Relaxed structures: P4/nmm SrTiN2(001) on I-42d CuInS2(110)

6 cells of SrTiN2(001) on 2 of CuInS2(110), with [100] along [1-10]; the film is strained by +0.3% and −4.5% in the plane and +2.0% along its normal. The learned potential PET-MAD placed the film on the substrate, for up to three pairs of terminations. DFT then relaxed up to 6 Å on each side of the interface, with the rest of the substrate held and the rest of the film rigid, and the same atoms of each slab alone.

The interface (24 Cu, 24 In, 72 N, 48 S, 36 Sr and 36 Ti atoms), relaxed in r2SCAN+rVV10:
240
Lattice="4.4591 6.3681 0 -9.0945 6.3681 0 0 0 60.48" pbc="T T F"
S 1.046 3.769 7.556
S -1.272 10.137 7.556
S -1.075 0.843 7.68
S -3.393 7.211 7.68
In -5.427 5.997 8.289
In 1.35 5.997 8.289
Cu -0.854 2.984 8.357
Cu -3.172 9.352 8.357
Cu -4.719 3.312 9.538
Cu 2.058 3.312 9.538
S -2.435 3.916 9.626
S -4.753 10.284 9.626
In -9.027 6.399 9.706
In -2.251 6.399 9.706
S -6.765 7.344 9.845
S 0.012 7.344 9.845
S -5.639 4.064 11.531
S 1.138 4.064 11.531
In -1.183 3.179 11.64
Cu -5.688 6.367 11.64
Cu 1.089 6.367 11.64
In -3.501 9.547 11.64
S -3.504 7.072 11.765
S 3.273 7.072 11.765
S -6.908 7.072 13.477
S -0.131 7.072 13.477
Cu 0 0 13.59
In -4.547 3.184 13.59
In 2.229 3.184 13.59
Cu -2.318 6.368 13.59
S -2.231 4.072 13.703
S -4.549 10.441 13.703
S -1.072 0.888 15.421
S -3.39 7.256 15.421
Cu -1.159 3.184 15.533
In -5.706 6.368 15.533
In 1.071 6.368 15.533
Cu -3.477 9.552 15.533
S 1.028 3.888 15.646
S -1.29 10.256 15.646
S -2.36 3.888 17.364
S -4.678 10.256 17.364
In 0 0 17.477
Cu -4.547 3.184 17.477
Cu 2.23 3.184 17.477
In -2.318 6.368 17.477
S -6.778 7.256 17.59
S -0.001 7.257 17.59
S -5.619 4.072 19.308
S 1.157 4.073 19.308
In -1.159 3.184 19.42
Cu -5.706 6.368 19.42
Cu 1.071 6.368 19.42
In -3.477 9.552 19.42
S -3.519 7.072 19.533
S 3.257 7.072 19.533
S -6.908 7.072 21.251
S -0.131 7.072 21.251
Cu 0 0 21.364
In -4.547 3.184 21.364
In 2.23 3.184 21.364
Cu -2.318 6.368 21.364
S -2.231 4.072 21.477
S -4.549 10.441 21.477
S -1.072 0.888 23.195
S -3.39 7.256 23.195
Cu -1.159 3.184 23.307
In -5.706 6.368 23.307
In 1.071 6.368 23.307
Cu -3.477 9.552 23.307
S 1.028 3.888 23.42
S -1.29 10.256 23.42
S -2.4 3.898 25.086
S -4.664 10.244 25.14
In 4.428 6.355 25.243
Cu 2.23 3.187 25.312
In -2.372 6.366 25.303
S -0.065 7.3 25.308
Cu -4.6 3.243 25.358
S -6.804 7.24 25.364
S 1.045 4.158 27.038
In -3.207 9.562 27.06
In -1.253 3.193 27.166
Cu 0.92 6.457 27.184
S 3.126 7.078 27.245
S -5.455 4.137 27.308
Cu -5.692 6.457 27.267
S -3.52 7.143 27.357
In -6.484 9.067 28.215
Cu -4.426 12.494 28.49
S -0.226 7.085 29.005
S -2.336 4.241 29.074
S -4.563 10.343 29.064
S -6.961 6.918 29.175
In -0.018 9.435 29.577
Cu -2.107 6.34 30.011
Sr -5.2 6.042 31.614
Sr -3.021 9.151 31.639
Sr 0.961 1.653 31.749
Sr 3.202 4.866 31.721
N -0.289 9.684 31.7
Sr -1.947 3.757 31.9
N -2.541 6.485 31.851
Sr 0.258 6.883 31.873
N 2.824 7.491 32.048
N 0.615 4.288 32.058
N -5.518 8.593 32.059
N -3.28 11.739 32.055
Ti -2.507 6.473 33.708
Ti -0.278 9.66 33.668
Ti 2.794 7.506 33.846
Ti -3.263 11.743 33.844
Ti 0.578 4.316 33.859
Ti -5.501 8.572 33.855
N -3.602 4.85 34.216
N -1.357 8.058 34.207
N -0.582 2.75 34.437
N 1.65 5.938 34.439
N -6.602 6.964 34.434
N -4.368 10.151 34.447
N 1.209 8.617 34.538
N -1.005 5.421 34.569
N 4.306 6.447 34.639
N -3.954 7.486 34.638
N -1.707 10.657 34.603
N 2.078 3.263 34.663
Ti 0.958 1.669 35.19
Ti -2.101 3.816 35.161
Ti 3.193 4.86 35.19
Ti -5.087 5.907 35.163
Ti 0.128 7.001 35.158
Ti -2.857 9.089 35.165
N 0.956 1.675 37.004
N -2.076 3.798 37.004
N 3.185 4.859 37.004
N -5.107 5.92 37.004
N 0.154 6.982 37.004
N -2.878 9.104 37.004
Sr 0.555 4.33 37.148
Sr -2.477 6.453 37.148
Sr 2.784 7.514 37.148
Sr -5.508 8.576 37.148
Sr -0.247 9.637 37.148
Sr -3.279 11.76 37.148
Sr 0.956 1.677 39.642
Sr -2.076 3.8 39.642
Sr 3.185 4.861 39.642
Sr -5.107 5.923 39.642
Sr 0.154 6.984 39.642
Sr -2.878 9.107 39.642
N 0.555 4.327 39.787
N -2.477 6.45 39.787
N 2.784 7.512 39.787
N -5.508 8.573 39.787
N -0.247 9.634 39.787
N -3.279 11.757 39.787
Ti 0.556 4.327 41.627
Ti -2.476 6.45 41.627
Ti 2.785 7.511 41.627
Ti -5.507 8.573 41.627
Ti -0.246 9.634 41.627
Ti -3.278 11.757 41.627
N -0.559 2.735 42.2
N -3.59 4.858 42.2
N 1.671 5.919 42.2
N -6.622 6.981 42.2
N -1.361 8.042 42.2
N -4.392 10.165 42.2
N 2.073 3.265 42.44
N -0.959 5.388 42.44
N 4.302 6.449 42.44
N -3.99 7.51 42.44
N 1.271 8.572 42.44
N -1.761 10.694 42.44
Ti 0.956 1.675 43.013
Ti -2.076 3.797 43.013
Ti 3.185 4.859 43.013
Ti -5.107 5.92 43.013
Ti 0.154 6.981 43.013
Ti -2.878 9.104 43.013
N 0.956 1.675 44.853
N -2.076 3.798 44.853
N 3.185 4.859 44.853
N -5.107 5.92 44.853
N 0.154 6.982 44.853
N -2.878 9.104 44.853
Sr 0.555 4.33 44.997
Sr -2.477 6.453 44.997
Sr 2.784 7.514 44.997
Sr -5.508 8.576 44.997
Sr -0.247 9.637 44.997
Sr -3.279 11.76 44.997
Sr 0.956 1.677 47.491
Sr -2.076 3.8 47.491
Sr 3.185 4.861 47.491
Sr -5.107 5.923 47.491
Sr 0.154 6.984 47.491
Sr -2.878 9.107 47.491
N 0.555 4.327 47.635
N -2.477 6.45 47.635
N 2.784 7.512 47.635
N -5.508 8.573 47.635
N -0.247 9.634 47.635
N -3.279 11.757 47.635
Ti 0.557 4.329 49.474
Ti -2.475 6.451 49.474
Ti 2.786 7.513 49.474
Ti -5.506 8.574 49.474
Ti -0.245 9.636 49.474
Ti -3.277 11.758 49.474
N -0.559 2.736 50.008
N -3.59 4.859 50.008
N 1.671 5.92 50.008
N -6.622 6.982 50.008
N -1.361 8.043 50.008
N -4.392 10.166 50.008
N 2.072 3.267 50.299
N -0.96 5.389 50.299
N 4.301 6.451 50.299
N -3.991 7.512 50.299
N 1.27 8.573 50.299
N -1.762 10.696 50.299
Ti 0.959 1.675 50.84
Ti -2.073 3.798 50.84
Ti 3.188 4.859 50.84
Ti -5.104 5.92 50.84
Ti 0.157 6.982 50.84
Ti -2.874 9.104 50.84
N 0.963 1.669 52.666
N -2.068 3.791 52.666
N 3.193 4.853 52.666
N -5.1 5.914 52.666
N 0.161 6.975 52.666
N -2.87 9.098 52.666
Sr 0.563 4.33 52.873
Sr -2.469 6.453 52.873
Sr 2.792 7.514 52.873
Sr -5.5 8.575 52.873
Sr -0.239 9.637 52.873
Sr -3.271 11.759 52.873

The strained slab of P4/nmm SrTiN2(001) alone (72 N, 36 Sr and 36 Ti atoms), relaxed in r2SCAN+rVV10:
144
Lattice="4.4591 6.3681 0 -9.0945 6.3681 0 0 0 34.56" pbc="T T F"
Sr 0.932 1.678 6.771
Sr -2.1 3.801 6.776
Sr 3.161 4.863 6.776
Sr -5.131 5.923 6.776
Sr 0.13 6.985 6.773
Sr -2.903 9.108 6.774
N 0.531 4.33 6.936
N -2.5 6.454 6.936
N 2.76 7.515 6.936
N -5.533 8.576 6.936
N -0.272 9.636 6.937
N -3.303 11.761 6.936
Ti 0.531 4.331 8.761
Ti -2.501 6.454 8.762
Ti 2.76 7.515 8.761
Ti -5.533 8.576 8.762
Ti -0.272 9.637 8.762
Ti -3.303 11.761 8.761
N -0.585 2.739 9.33
N -3.616 4.862 9.329
N 1.645 5.923 9.329
N -6.647 6.984 9.331
N -1.387 8.046 9.332
N -4.418 10.168 9.329
N 2.046 3.269 9.572
N -0.985 5.392 9.57
N 4.276 6.454 9.571
N -4.017 7.515 9.57
N 1.244 8.576 9.571
N -1.788 10.699 9.571
Ti 0.931 1.678 10.14
Ti -2.101 3.8 10.14
Ti 3.161 4.862 10.14
Ti -5.132 5.923 10.14
Ti 0.129 6.984 10.14
Ti -2.903 9.107 10.14
N 0.931 1.678 11.972
N -2.101 3.8 11.972
N 3.16 4.862 11.972
N -5.132 5.923 11.972
N 0.129 6.984 11.972
N -2.903 9.107 11.972
Sr 0.53 4.333 12.116
Sr -2.502 6.456 12.116
Sr 2.759 7.517 12.116
Sr -5.533 8.578 12.116
Sr -0.272 9.64 12.116
Sr -3.304 11.762 12.116
Sr 0.931 1.68 14.61
Sr -2.101 3.803 14.61
Sr 3.16 4.864 14.61
Sr -5.132 5.925 14.61
Sr 0.129 6.987 14.61
Sr -2.903 9.109 14.61
N 0.53 4.33 14.754
N -2.502 6.453 14.754
N 2.759 7.514 14.754
N -5.533 8.575 14.754
N -0.272 9.637 14.754
N -3.304 11.76 14.754
Ti 0.531 4.33 16.594
Ti -2.501 6.453 16.594
Ti 2.76 7.514 16.594
Ti -5.532 8.575 16.594
Ti -0.271 9.637 16.594
Ti -3.303 11.759 16.594
N -0.584 2.738 17.167
N -3.615 4.861 17.167
N 1.646 5.922 17.167
N -6.647 6.983 17.167
N -1.386 8.045 17.167
N -4.417 10.167 17.167
N 2.048 3.268 17.407
N -0.984 5.39 17.407
N 4.277 6.452 17.407
N -4.015 7.513 17.407
N 1.246 8.574 17.407
N -1.786 10.697 17.407
Ti 0.931 1.677 17.98
Ti -2.101 3.8 17.98
Ti 3.16 4.861 17.98
Ti -5.132 5.923 17.98
Ti 0.129 6.984 17.98
Ti -2.903 9.107 17.98
N 0.931 1.678 19.82
N -2.101 3.8 19.82
N 3.16 4.862 19.82
N -5.132 5.923 19.82
N 0.129 6.984 19.82
N -2.903 9.107 19.82
Sr 0.53 4.333 19.964
Sr -2.502 6.456 19.964
Sr 2.759 7.517 19.964
Sr -5.533 8.578 19.964
Sr -0.272 9.64 19.964
Sr -3.304 11.762 19.964
Sr 0.931 1.68 22.458
Sr -2.101 3.803 22.458
Sr 3.16 4.864 22.458
Sr -5.132 5.925 22.458
Sr 0.129 6.987 22.458
Sr -2.903 9.109 22.458
N 0.53 4.33 22.603
N -2.502 6.453 22.603
N 2.759 7.514 22.603
N -5.533 8.575 22.603
N -0.272 9.637 22.603
N -3.304 11.76 22.603
Ti 0.532 4.331 24.441
Ti -2.5 6.454 24.441
Ti 2.761 7.515 24.441
Ti -5.531 8.577 24.441
Ti -0.27 9.638 24.441
Ti -3.302 11.761 24.441
N -0.584 2.739 24.975
N -3.615 4.862 24.975
N 1.646 5.923 24.975
N -6.647 6.984 24.975
N -1.386 8.046 24.975
N -4.417 10.168 24.975
N 2.047 3.269 25.267
N -0.985 5.392 25.267
N 4.276 6.453 25.267
N -4.016 7.515 25.267
N 1.245 8.576 25.267
N -1.787 10.698 25.267
Ti 0.934 1.678 25.807
Ti -2.098 3.8 25.807
Ti 3.163 4.862 25.807
Ti -5.129 5.923 25.807
Ti 0.132 6.984 25.807
Ti -2.899 9.107 25.807
N 0.938 1.671 27.633
N -2.093 3.794 27.633
N 3.168 4.855 27.633
N -5.125 5.917 27.633
N 0.136 6.978 27.633
N -2.895 9.101 27.633
Sr 0.538 4.332 27.84
Sr -2.494 6.455 27.84
Sr 2.767 7.517 27.84
Sr -5.525 8.578 27.84
Sr -0.264 9.639 27.84
Sr -3.296 11.762 27.84
